Relaxed point defects in Cu2ZnGeTe3S (Cm)

Each is one defect in a periodic cell, named by the atoms that it adds and removes. Nearby atoms may have rearranged, and its site needn't be the most stable one. Unless it was free, the lattice is the bulk crystal's, which may come from another functional.

One interstitial H atom (Cu12Ge6HS6Te18Zn6, charge +1), loosely relaxed in HSE06:
49
Lattice="4.0355 -8.263 -5.7818 4.1492 -8.263 5.7747 -8.1847 -8.263 0.0071" pbc="T T T"
S 4.024 -8.266 -4.45
S -0.083 -12.401 -4.441
Zn -2.175 -16.511 -3.118
Ge -1.93 -12.406 -3.089
Zn 1.909 -12.393 -3.138
Ge 2.166 -8.28 -3.092
Te -5.985 -10.331 -1.622
Te -2.038 -18.601 -1.532
Te 2.083 -18.571 -1.534
Te 2.063 -14.473 -1.541
Te -2.036 -14.433 -1.519
Te 6.138 -14.435 -1.53
Te -2.114 -10.339 -1.548
Te 2.026 -10.315 -1.533
Te -2.036 -6.169 -1.526
Te 2.058 -6.228 -1.541
Cu 0.006 -22.972 -0.035
Cu 4.091 -18.807 0.032
Cu 0.005 -18.373 -0.042
Cu 0.021 -14.681 -0.03
Cu -4.103 -14.248 -0.024
Cu 4.079 -14.226 -0.016
Cu 4.089 -10.566 -0.05
Cu -0.058 -10.112 -0.044
Cu 0.015 -6.45 -0.032
Cu -4.096 -5.959 -0.022
Cu -4.017 -10.546 0.141
Cu -0.065 -1.883 0.054
Te 0.138 -20.677 1.115
Te -3.991 -16.549 1.14
Te 0.116 -12.4 1.144
Te 4.208 -16.517 1.156
Te -3.972 -8.234 1.188
Te 0.127 -4.174 1.159
S -0.005 -16.529 1.296
S 4.071 -12.385 1.32
S -0.022 -8.283 1.313
S -4.111 -12.436 1.351
Zn 6.09 -12.5 2.547
Zn 1.972 -16.499 2.635
Ge -1.855 -16.444 2.611
Zn -2.109 -12.383 2.646
Zn 1.956 -8.222 2.626
Ge -5.951 -12.392 2.71
Ge 2.223 -12.407 2.674
Ge -1.844 -8.262 2.698
Te -1.978 -14.474 4.25
Te 2.078 -10.334 4.227
H 4.529 -10.184 4.218

One interstitial H atom (Cu12Ge6HS6Te18Zn6, atomic moments summing to 0.7 μB), loosely relaxed in HSE06:
49
Lattice="4.0355 -8.263 -5.7818 4.1492 -8.263 5.7747 -8.1847 -8.263 0.0071" pbc="T T T"
S -4.116 -16.519 -4.413
S -0.078 -12.36 -4.394
Zn -2.151 -16.491 -3.069
Zn 1.929 -12.368 -3.12
Ge 2.216 -8.278 -3.058
Ge -1.924 -12.379 -3.041
Te -2.012 -18.572 -1.466
Te 2.11 -18.546 -1.531
Te -2.017 -14.406 -1.466
Te 2.107 -14.436 -1.531
Te 6.172 -14.414 -1.476
Te -5.926 -10.407 -1.531
Te -2.097 -10.313 -1.495
Te 2.032 -10.316 -1.514
Te 2.082 -6.219 -1.527
Te -2.012 -6.134 -1.489
Cu 0.047 -22.937 0.028
Cu 0.068 -18.346 -0.014
Cu 0.075 -14.622 -0.028
Cu -4.096 -14.209 0.017
Cu 4.11 -14.201 0.025
Cu 4.091 -10.514 -0.008
Cu -0.039 -10.087 0.003
Cu 0.043 -6.429 -0.005
Cu -4.088 -5.899 0
Cu 4.102 -18.779 0.056
Cu -0.032 -1.889 0.096
Cu -3.996 -10.513 0.221
Te 0.133 -20.636 1.18
Te -4.085 -16.5 1.169
S 0.186 -16.474 1.248
Te 4.257 -16.496 1.202
Te 0.137 -12.372 1.19
Te -3.974 -8.181 1.216
Te 0.151 -4.166 1.213
S 4.077 -12.349 1.348
S -4.083 -12.414 1.412
S -0.018 -8.253 1.35
Ge -1.765 -16.466 2.585
Zn 6.073 -12.473 2.603
Zn 2.033 -16.474 2.662
Zn -2.081 -12.388 2.708
Ge 2.244 -12.365 2.719
Ge -1.844 -8.229 2.722
Zn 1.955 -8.201 2.655
Ge -5.923 -12.367 2.77
Te -1.96 -14.443 4.285
Te 2.101 -10.308 4.278
H 4.683 -9.988 4.264

One interstitial H atom (Cu12Ge6HS6Te18Zn6, charge -1), loosely relaxed in HSE06:
49
Lattice="4.0355 -8.263 -5.7818 4.1492 -8.263 5.7747 -8.1847 -8.263 0.0071" pbc="T T T"
S -0.155 -12.388 -4.454
S 4.021 -8.247 -4.421
Zn 1.885 -12.316 -3.232
Zn -2.175 -16.515 -3.116
Ge -1.975 -12.391 -3.059
Ge 2.216 -8.249 -3.038
Te 2.094 -18.677 -1.687
Te 2.116 -14.405 -1.681
Te -2.087 -18.589 -1.497
Te -2.089 -14.445 -1.486
Te 6.121 -14.432 -1.503
Te -2.112 -10.353 -1.484
Te 2.025 -10.324 -1.533
Te -6.259 -10.224 -1.505
Te 2.015 -6.189 -1.522
Te -2.103 -6.147 -1.497
Cu 0.045 -18.515 -0.154
Cu 0.06 -14.568 -0.18
Cu -4.225 -5.944 -0.055
Cu 4.035 -18.799 -0.008
Cu -4.159 -14.285 0.04
Cu 4.054 -14.234 -0.005
Cu -4.228 -10.57 -0.028
Cu 4.05 -10.509 0.034
Cu -0.041 -10.122 -0.016
Cu -0.036 -6.419 -0.01
Cu -0.071 -1.801 0.025
Cu -0.026 -22.917 0.054
H 1.817 -16.526 0.108
S 0.693 -16.538 0.84
Te -4.042 -8.258 1.119
Te 0.101 -4.124 1.145
Te 0.031 -20.64 1.236
Te 4.289 -16.527 1.209
Te 0.09 -12.418 1.153
S -4.176 -12.399 1.328
S 4.029 -12.392 1.336
S -0.085 -8.271 1.309
Te 4.066 -8.269 1.27
Ge -1.725 -16.555 2.504
Zn -2.181 -12.556 2.612
Ge -1.929 -8.279 2.649
Zn 2.088 -16.519 2.725
Ge -5.994 -12.391 2.721
Ge 2.193 -12.381 2.694
Zn 5.981 -12.311 2.728
Zn 1.864 -8.255 2.658
Te -2.102 -14.558 4.236
Te 2.057 -10.342 4.273
